Relaxed structures: I4/mcm CsN3(112) on P63/mmc MoTe2(0001)

2 cells of CsN3(112) on 10 of MoTe2(0001), with [11-1] along [1-100]; the film is strained by +0.9% and −3.5% in the plane and +3.1% along its normal. The learned potential PET-MAD placed the film on the substrate, for up to three pairs of terminations. DFT then relaxed up to 6 Å on each side of the interface, with the rest of the substrate held and the rest of the film rigid, and the same atoms of each slab alone.

The interface (24 Cs, 40 Mo, 72 N and 80 Te atoms), relaxed in r2SCAN+rVV10:
216
Lattice="0 6.1415 0 -17.7291 0 0 0 0 57.6" pbc="T T F"
Te -15.961 1.024 6.907
Te -12.415 1.024 6.907
Te -8.87 1.024 6.907
Te -5.324 1.024 6.907
Te -1.778 1.024 6.907
Te -14.188 4.094 6.907
Te -10.642 4.094 6.907
Te -7.097 4.094 6.907
Te -3.551 4.094 6.907
Te -0.005 4.094 6.907
Mo -14.19 2.048 8.697
Mo -10.644 2.048 8.697
Mo -7.099 2.048 8.697
Mo -3.553 2.048 8.697
Mo -0.007 2.048 8.697
Mo -15.963 5.119 8.697
Mo -12.417 5.119 8.697
Mo -8.871 5.119 8.697
Mo -5.326 5.119 8.697
Mo -1.78 5.119 8.697
Te -15.962 1.024 10.491
Te -12.416 1.024 10.491
Te -8.87 1.024 10.491
Te -5.325 1.024 10.491
Te -1.779 1.024 10.491
Te -14.189 4.094 10.491
Te -10.643 4.094 10.491
Te -7.098 4.094 10.491
Te -3.552 4.094 10.491
Te -0.006 4.094 10.491
Te -14.183 2.047 13.969
Te -10.637 2.047 13.969
Te -7.092 2.047 13.969
Te -3.546 2.047 13.969
Te 0 2.047 13.969
Te -15.956 5.118 13.969
Te -12.41 5.118 13.969
Te -8.865 5.118 13.969
Te -5.319 5.118 13.969
Te -1.773 5.118 13.969
Mo -15.956 1.024 15.764
Mo -12.41 1.024 15.764
Mo -8.865 1.024 15.764
Mo -5.319 1.024 15.764
Mo -1.773 1.024 15.764
Mo -14.183 4.094 15.764
Mo -10.637 4.094 15.764
Mo -7.092 4.094 15.764
Mo -3.546 4.094 15.764
Mo 0 4.094 15.764
Te -14.183 2.047 17.559
Te -10.637 2.047 17.559
Te -7.092 2.047 17.559
Te -3.546 2.047 17.559
Te 0 2.047 17.559
Te -15.956 5.118 17.559
Te -12.41 5.118 17.559
Te -8.865 5.118 17.559
Te -5.319 5.118 17.559
Te -1.773 5.118 17.559
Te -15.956 1.024 21.088
Te -12.41 1.024 21.088
Te -8.865 1.024 21.088
Te -5.319 1.024 21.088
Te -1.773 1.024 21.088
Te -14.183 4.094 21.088
Te -10.637 4.094 21.088
Te -7.092 4.094 21.088
Te -3.546 4.094 21.088
Te 0 4.094 21.088
Mo -14.183 2.047 22.884
Mo -10.637 2.047 22.884
Mo -7.092 2.047 22.884
Mo -3.546 2.047 22.884
Mo 0 2.047 22.884
Mo -15.956 5.118 22.884
Mo -12.41 5.118 22.884
Mo -8.865 5.118 22.884
Mo -5.319 5.118 22.884
Mo -1.773 5.118 22.884
Te -15.956 1.024 24.679
Te -12.41 1.024 24.679
Te -8.865 1.024 24.679
Te -5.319 1.024 24.679
Te -1.773 1.024 24.679
Te -14.183 4.094 24.679
Te -10.637 4.094 24.679
Te -7.092 4.094 24.679
Te -3.546 4.094 24.679
Te 0 4.094 24.679
Te -14.187 2.041 28.172
Te -10.646 2.039 28.176
Te -7.103 2.041 28.17
Te -3.548 2.045 28.174
Te -0.015 2.044 28.172
Te -15.967 5.111 28.172
Te -12.415 5.117 28.165
Te -8.877 5.117 28.165
Te -5.325 5.112 28.174
Te -1.783 5.115 28.185
Mo -15.97 1.024 29.96
Mo -12.417 1.012 29.971
Mo -8.873 1.015 29.969
Mo -5.323 1.025 29.961
Mo -1.781 1.025 29.977
Mo -14.181 4.094 29.959
Mo -10.647 4.091 29.96
Mo -7.112 4.092 29.957
Mo -3.555 4.085 29.974
Mo -0.009 4.084 29.972
Te -14.198 2.044 31.745
Te -7.094 2.044 31.748
Te -15.952 5.119 31.743
Te -5.345 5.12 31.745
Te -10.646 2.046 31.766
Te -3.559 2.035 31.766
Te -0.003 2.036 31.765
Te -12.409 5.109 31.763
Te -8.882 5.113 31.759
Te -1.782 5.114 31.771
N -14.014 6.096 34.8
N -7.441 0.083 34.934
N -1.782 1.982 34.925
N -6.366 0.553 35.041
N -14.995 0.531 35.103
N -5.295 1.039 35.142
Cs -17.237 4.004 35.23
Cs -4.09 3.953 35.219
Cs -13.069 3.181 35.311
Cs -8.338 3.237 35.276
N -10.722 5.113 35.265
N -1.797 0.914 35.407
N -15.966 1.129 35.407
N -10.704 0.119 35.507
N -10.688 1.265 35.788
N -1.812 5.983 35.904
N -15.162 4.293 37.543
N -6.274 4.3 37.491
Cs -12.933 0.245 38.023
Cs -8.522 0.316 38.107
Cs -4.113 0.375 38.107
Cs -17.34 0.422 38.226
N -10.712 3.395 38.238
N -9.534 3.427 38.204
N -6.256 3.399 38.249
N -3.028 3.443 38.225
N -1.851 3.464 38.192
N -0.673 3.484 38.165
N -15.095 3.383 38.287
N -11.887 3.367 38.277
N -15.028 2.471 39.026
N -6.247 2.495 39.002
N -10.892 0.598 40.295
N -2.028 0.598 40.295
N -14.017 5.554 41.116
N -5.153 5.554 41.116
Cs -17.358 3.102 41.151
Cs -8.494 3.102 41.151
N -15.073 6.064 41.234
N -10.641 6.072 41.234
N -6.208 6.064 41.234
N -1.776 6.072 41.234
Cs -12.787 2.897 41.327
Cs -3.922 2.897 41.327
N -16.129 0.433 41.351
N -7.265 0.433 41.351
N -10.387 5.406 42.173
N -1.523 5.406 42.173
N -15.325 3.238 43.399
N -6.46 3.238 43.399
N -9.585 2.052 44.219
N -0.72 2.052 44.219
N -15.073 2.57 44.338
N -10.641 2.562 44.338
N -6.208 2.57 44.338
N -1.776 2.562 44.338
Cs -12.926 5.741 44.255
Cs -4.062 5.741 44.255
Cs -17.219 5.537 44.431
Cs -8.354 5.537 44.431
N -11.697 3.072 44.454
N -2.833 3.072 44.454
N -14.82 1.904 45.276
N -5.955 1.904 45.276
N -10.636 0.006 46.61
N -1.771 0.006 46.61
Cs -17.22 2.2 47.408
Cs -8.355 2.2 47.408
N -10.605 5.324 47.445
N -1.74 5.324 47.445
Cs -12.75 2.313 47.508
Cs -3.885 2.313 47.508
N -16.178 5.268 47.476
N -15.003 5.325 47.48
N -7.314 5.268 47.476
N -6.138 5.325 47.48
N -13.83 5.384 47.469
N -4.965 5.384 47.469
N -10.572 4.498 48.283
N -1.708 4.498 48.283
N -15.019 3.042 49.758
N -6.154 3.042 49.758
N -15.047 1.936 50.17
N -6.183 1.936 50.17
N -9.495 1.778 50.329
N -0.63 1.778 50.329
N -10.652 1.914 50.488
N -1.788 1.914 50.488
Cs -17.32 4.92 50.548
Cs -8.456 4.92 50.548
Cs -12.758 5.065 50.541
Cs -3.894 5.065 50.541
N -15.082 0.835 50.559
N -6.217 0.835 50.559
N -11.812 2.044 50.645
N -2.947 2.044 50.645

The strained slab of I4/mcm CsN3(112) alone (24 Cs and 72 N atoms), relaxed in r2SCAN+rVV10:
96
Lattice="0 6.1415 0 -17.7291 0 0 0 0 30.24" pbc="T T F"
N -14.173 5.979 7.137
N -7.409 6.063 7.204
N -1.849 2.058 7.331
N -6.451 0.539 7.496
N -15.052 0.499 7.552
Cs -8.38 3.153 7.627
Cs -17.242 4.043 7.605
Cs -4.191 4.033 7.563
Cs -13.112 3.112 7.668
N -1.85 0.982 7.793
N -5.503 1.177 7.795
N -10.764 5.03 7.873
N -10.742 0.054 8.003
N -15.921 1.179 7.976
N -10.723 1.221 8.18
N -1.849 6.038 8.265
N -15.184 4.255 9.916
N -6.308 4.267 9.858
Cs -12.971 0.217 10.474
Cs -8.527 0.286 10.536
N -0.696 3.49 10.55
Cs -4.134 0.371 10.567
N -10.728 3.34 10.639
N -9.55 3.366 10.61
N -3.053 3.444 10.569
N -1.876 3.468 10.556
Cs -17.375 0.424 10.679
N -11.904 3.32 10.673
N -15.123 3.372 10.694
N -6.283 3.396 10.65
N -6.267 2.523 11.439
N -15.062 2.489 11.468
N -10.916 0.641 12.753
N -2.051 0.641 12.753
Cs -17.382 3.144 13.609
Cs -8.517 3.144 13.609
N -14.041 5.597 13.573
N -5.176 5.597 13.573
N -15.096 6.106 13.691
N -10.664 6.114 13.691
N -6.232 6.106 13.691
N -1.8 6.114 13.691
N -16.153 0.476 13.808
N -7.289 0.476 13.808
Cs -12.81 2.94 13.784
Cs -3.946 2.94 13.784
N -10.411 5.449 14.63
N -1.546 5.449 14.63
N -15.348 3.281 15.857
N -6.484 3.281 15.857
N -9.608 2.095 16.677
N -0.744 2.095 16.677
Cs -12.95 5.784 16.712
Cs -4.085 5.784 16.712
N -15.097 2.612 16.795
N -10.664 2.605 16.795
N -6.232 2.612 16.795
N -1.8 2.605 16.795
N -11.721 3.115 16.912
N -2.856 3.115 16.912
Cs -17.243 5.579 16.888
Cs -8.378 5.579 16.888
N -14.843 1.947 17.734
N -5.979 1.947 17.734
N -10.659 0.049 19.068
N -1.794 0.049 19.068
Cs -17.243 2.243 19.866
Cs -8.379 2.243 19.866
N -16.202 5.311 19.933
N -7.337 5.311 19.933
N -15.026 5.368 19.937
N -13.853 5.426 19.927
N -10.629 5.367 19.902
N -6.162 5.368 19.937
N -4.989 5.426 19.927
N -1.764 5.367 19.902
Cs -12.773 2.356 19.966
Cs -3.909 2.356 19.966
N -10.596 4.541 20.741
N -1.731 4.541 20.741
N -15.043 3.085 22.215
N -6.178 3.085 22.215
N -15.071 1.979 22.627
N -6.207 1.979 22.627
N -9.518 1.821 22.786
N -0.654 1.821 22.786
N -10.676 1.957 22.945
N -1.812 1.957 22.945
N -15.105 0.878 23.016
N -6.241 0.878 23.016
Cs -17.344 4.962 23.005
Cs -8.479 4.962 23.005
Cs -12.782 5.108 22.999
Cs -3.917 5.108 22.999
N -11.835 2.087 23.103
N -2.971 2.087 23.103
